Relaxed structures: P63/mmc Ti2AlN(10-10) on F-43m BAs(110)

2 cells of Ti2AlN(10-10) on 5 of BAs(110), with [1-210] along [1-1-2]; the film is strained by +3.9% and −3.9% in the plane and +0.2% along its normal. The learned potential PET-MAD placed the film on the substrate, for up to three pairs of terminations. DFT then relaxed up to 6 Å on each side of the interface, with the rest of the substrate held and the rest of the film rigid, and the same atoms of each slab alone.

The interface (20 Al, 70 As, 70 B, 20 N and 40 Ti atoms), relaxed in r2SCAN+rVV10:
220
Lattice="3.3803 4.7805 0 -10.1409 9.5609 0 0 0 50.4" pbc="T T F"
As -0.004 1.116 6.807
As -3.384 5.897 6.807
As -0.003 5.897 6.807
As -6.764 10.677 6.807
As -3.384 10.677 6.807
B -1.693 2.119 7.334
B -5.073 6.899 7.334
B -1.693 6.899 7.334
B -8.454 11.68 7.334
B -5.073 11.68 7.334
As -1.69 3.611 8.648
As 1.69 3.611 8.648
B -3.381 4.776 8.633
B -0.001 4.776 8.633
As -8.451 8.392 8.648
As -5.071 8.392 8.648
As -1.69 8.392 8.648
B -6.762 9.556 8.633
B -3.381 9.556 8.633
B -6.762 14.337 8.633
As 0.003 1.188 10.334
As -3.378 5.969 10.334
As 0.003 5.969 10.334
As -6.758 10.749 10.334
As -3.378 10.749 10.334
B -1.688 2.383 10.351
B -5.068 7.164 10.351
B -1.688 7.164 10.351
B -8.448 11.944 10.351
B -5.068 11.944 10.351
B 0 0 12.027
As -1.69 3.585 12.027
As 1.69 3.585 12.027
B -3.38 4.78 12.027
B 0 4.78 12.027
As -8.451 8.366 12.027
As -5.07 8.366 12.027
As -1.69 8.366 12.027
B -6.761 9.561 12.027
B -3.38 9.561 12.027
As 0 1.195 13.717
B -1.69 2.39 13.717
B 1.69 2.39 13.717
As -3.38 5.976 13.717
As 0 5.976 13.717
B -5.07 7.171 13.717
B -1.69 7.171 13.717
As -6.761 10.756 13.717
As -3.38 10.756 13.717
B -5.07 11.951 13.717
B 0 0 15.407
As -1.69 3.585 15.407
As 1.69 3.585 15.407
B -3.38 4.78 15.407
B 0 4.78 15.407
As -8.451 8.366 15.407
As -5.07 8.366 15.407
As -1.69 8.366 15.407
B -6.761 9.561 15.407
B -3.38 9.561 15.407
As 0 1.195 17.097
B -1.69 2.39 17.097
B 1.69 2.39 17.097
As -3.38 5.976 17.097
As 0 5.976 17.097
B -5.07 7.171 17.097
B -1.69 7.171 17.097
As -6.761 10.756 17.097
As -3.38 10.756 17.097
B -5.07 11.951 17.097
B 0 0 18.787
As -1.69 3.585 18.787
As 1.69 3.585 18.787
B -3.38 4.78 18.787
B 0 4.78 18.787
As -8.451 8.366 18.787
As -5.07 8.366 18.787
As -1.69 8.366 18.787
B -6.761 9.561 18.787
B -3.38 9.561 18.787
As 0 1.195 20.477
B -1.69 2.39 20.477
B 1.69 2.39 20.477
As -3.38 5.976 20.477
As 0 5.976 20.477
B -5.07 7.171 20.477
B -1.69 7.171 20.477
As -6.761 10.756 20.477
As -3.38 10.756 20.477
B -5.07 11.951 20.477
B 0 0 22.167
As -1.69 3.585 22.167
As 1.69 3.585 22.167
B -3.38 4.78 22.167
B 0 4.78 22.167
As -8.451 8.366 22.167
As -5.07 8.366 22.167
As -1.69 8.366 22.167
B -6.761 9.561 22.167
B -3.38 9.561 22.167
As 0 1.195 23.857
B -1.69 2.39 23.857
B 1.69 2.39 23.857
As -3.38 5.976 23.857
As 0 5.976 23.857
B -5.07 7.171 23.857
B -1.69 7.171 23.857
As -6.761 10.756 23.857
As -3.38 10.756 23.857
B -5.07 11.951 23.857
As -1.695 3.602 25.532
As 1.676 3.585 25.506
B -3.387 4.784 25.548
B -0.009 4.794 25.544
As -8.451 8.356 25.541
B -6.753 9.539 25.546
B -3.381 9.55 25.546
B -6.77 14.319 25.523
As -5.068 8.348 25.566
As -1.693 8.362 25.578
B -8.466 11.88 27.113
As -0.024 1.189 27.179
B -1.687 2.396 27.178
As -6.77 10.731 27.232
B -5.082 11.922 27.214
As -3.383 5.989 27.285
As 0.006 5.994 27.252
B -5.085 7.178 27.28
B -1.685 7.176 27.286
As -3.384 10.752 27.27
B -3.4 4.495 28.646
As 1.672 3.549 28.707
B -3.385 9.309 28.68
B 3.283 4.816 28.844
As -1.635 3.511 28.949
B 0.057 4.774 28.859
As -8.508 8.341 28.911
B -6.776 9.68 28.986
As -5.109 8.294 29.087
As -1.696 8.274 29.185
Al -8.316 11.245 30.565
Ti -1.256 1.726 30.925
Al -6.674 13.722 30.903
Ti 0.43 4.118 30.978
Ti -7.105 8.844 31.11
Ti -5.468 11.226 31.068
N -1.271 3.53 31.898
N 0.42 5.928 31.857
N -7.011 6.965 31.866
N -5.316 9.404 31.923
Ti -5.266 7.577 32.724
Ti -2.977 2.918 32.775
Ti -1.281 5.316 32.792
Ti -3.584 9.983 32.756
Al -7.495 12.357 32.935
Al -9.085 10.082 32.971
Ti -0.164 2.842 33.582
Ti 1.568 5.218 33.556
Ti -8.072 7.667 33.596
Ti -6.353 10.044 33.633
Al -4.104 5.259 33.696
Al -2.417 7.654 33.703
N -1.992 2.268 34.45
N -0.296 4.661 34.453
N -6.192 8.198 34.454
N -4.507 10.601 34.461
Ti -2.134 4.097 35.346
Ti -6.067 6.384 35.34
Ti -0.438 6.487 35.341
Ti -4.375 8.77 35.347
Al -6.639 13.611 35.338
Al -8.324 11.228 35.375
Ti -0.99 1.622 36.156
Ti 0.699 4.016 36.156
Al -3.25 6.436 36.219
Al -1.562 8.827 36.218
Ti -7.209 8.863 36.157
Ti -5.517 11.256 36.159
N -1.138 3.453 37.036
N 0.552 5.844 37.036
N -7.058 7.031 37.037
N -5.368 9.422 37.037
Ti -2.979 2.881 37.9
Ti -1.289 5.271 37.9
Ti -5.218 7.598 37.899
Al -9.166 10.027 37.874
Ti -3.528 9.988 37.899
Al -7.476 12.417 37.874
Ti -0.166 2.785 38.743
Ti 1.524 5.175 38.743
Ti -8.032 7.697 38.739
Ti -6.342 10.087 38.739
Al -4.095 5.245 38.756
Al -2.405 7.635 38.756
N -1.999 2.219 39.608
N -0.309 4.609 39.608
N -6.2 8.264 39.607
N -4.51 10.655 39.607
Ti -2.159 4.056 40.445
Ti -6.038 6.424 40.441
Ti -0.468 6.446 40.445
Ti -4.348 8.814 40.441
Al -8.32 11.224 40.43
Al -6.63 13.614 40.43
Ti -1.089 1.581 41.338
Ti 0.601 3.971 41.338
Al -3.248 6.439 41.254
Al -1.558 8.829 41.254
Ti -7.107 8.9 41.338
Ti -5.417 11.291 41.338
N -1.162 3.371 42.249
N 0.529 5.761 42.249
N -7.031 7.109 42.252
N -5.341 9.499 42.252
Ti -1.326 5.233 42.888
Ti -5.174 7.636 42.883
Ti 0.364 7.623 42.888
Ti -3.484 10.026 42.883
Al -4.098 5.241 43.642
Al -2.408 7.631 43.642

The strained slab of P63/mmc Ti2AlN(10-10) alone (20 Al, 20 N and 40 Ti atoms), relaxed in r2SCAN+rVV10:
80
Lattice="3.3803 4.7805 0 -10.1409 9.5609 0 0 0 26.88" pbc="T T F"
Al -8.353 11.202 6.728
Al -6.663 13.592 6.728
Ti -0.99 1.629 7.559
Ti 0.7 4.019 7.559
Ti -7.265 8.823 7.559
Ti -5.575 11.213 7.559
N -1.178 3.508 8.201
N 0.512 5.898 8.201
N -7.077 6.944 8.201
N -5.387 9.334 8.201
Ti -2.909 2.893 9.137
Ti -1.219 5.283 9.137
Ti -5.346 7.559 9.137
Ti -3.656 9.949 9.137
Al -9.198 10.007 9.182
Al -7.508 12.397 9.182
Ti -0.148 2.812 10.01
Ti 1.542 5.202 10.01
Ti -6.417 10.031 10.01
Ti -4.727 12.421 10.01
Al -4.128 5.226 10.058
Al -2.438 7.616 10.058
N -2.007 2.265 10.861
N -0.317 4.655 10.861
N -6.248 8.187 10.861
N -4.558 10.577 10.861
Ti -2.15 4.091 11.727
Ti -6.106 6.361 11.728
Ti -0.46 6.481 11.727
Ti -4.416 8.751 11.728
Al -8.353 11.202 11.691
Al -6.663 13.593 11.691
Ti -1.027 1.609 12.565
Ti 0.663 3.999 12.565
Al -3.282 6.422 12.607
Ti -7.229 8.844 12.564
Al -1.592 8.812 12.607
Ti -5.539 11.234 12.564
N -1.168 3.438 13.437
N 0.522 5.828 13.437
N -7.088 7.016 13.437
N -5.398 9.406 13.437
Ti -3.009 2.865 14.301
Ti -1.319 5.255 14.301
Ti -5.248 7.582 14.3
Al -9.196 10.011 14.274
Ti -3.558 9.973 14.3
Al -7.506 12.402 14.274
Ti -0.197 2.769 15.143
Ti 1.494 5.159 15.143
Ti -8.062 7.681 15.14
Ti -6.372 10.071 15.14
Al -4.125 5.229 15.156
Al -2.435 7.619 15.156
N -2.029 2.203 16.009
N -0.339 4.594 16.009
N -6.23 8.249 16.008
N -4.54 10.639 16.008
Ti -2.189 4.04 16.845
Ti -6.069 6.408 16.842
Ti -0.499 6.43 16.845
Ti -4.378 8.798 16.842
Al -8.351 11.208 16.83
Al -6.66 13.598 16.83
Ti -1.119 1.565 17.739
Ti 0.571 3.956 17.739
Al -3.279 6.423 17.654
Al -1.589 8.813 17.654
Ti -7.137 8.885 17.738
Ti -5.447 11.275 17.738
N -1.192 3.356 18.65
N 0.498 5.746 18.65
N -7.061 7.093 18.652
N -5.371 9.483 18.652
Ti -1.357 5.217 19.288
Ti -5.204 7.62 19.283
Ti 0.333 7.607 19.288
Ti -3.514 10.01 19.283
Al -4.128 5.225 20.043
Al -2.438 7.616 20.043
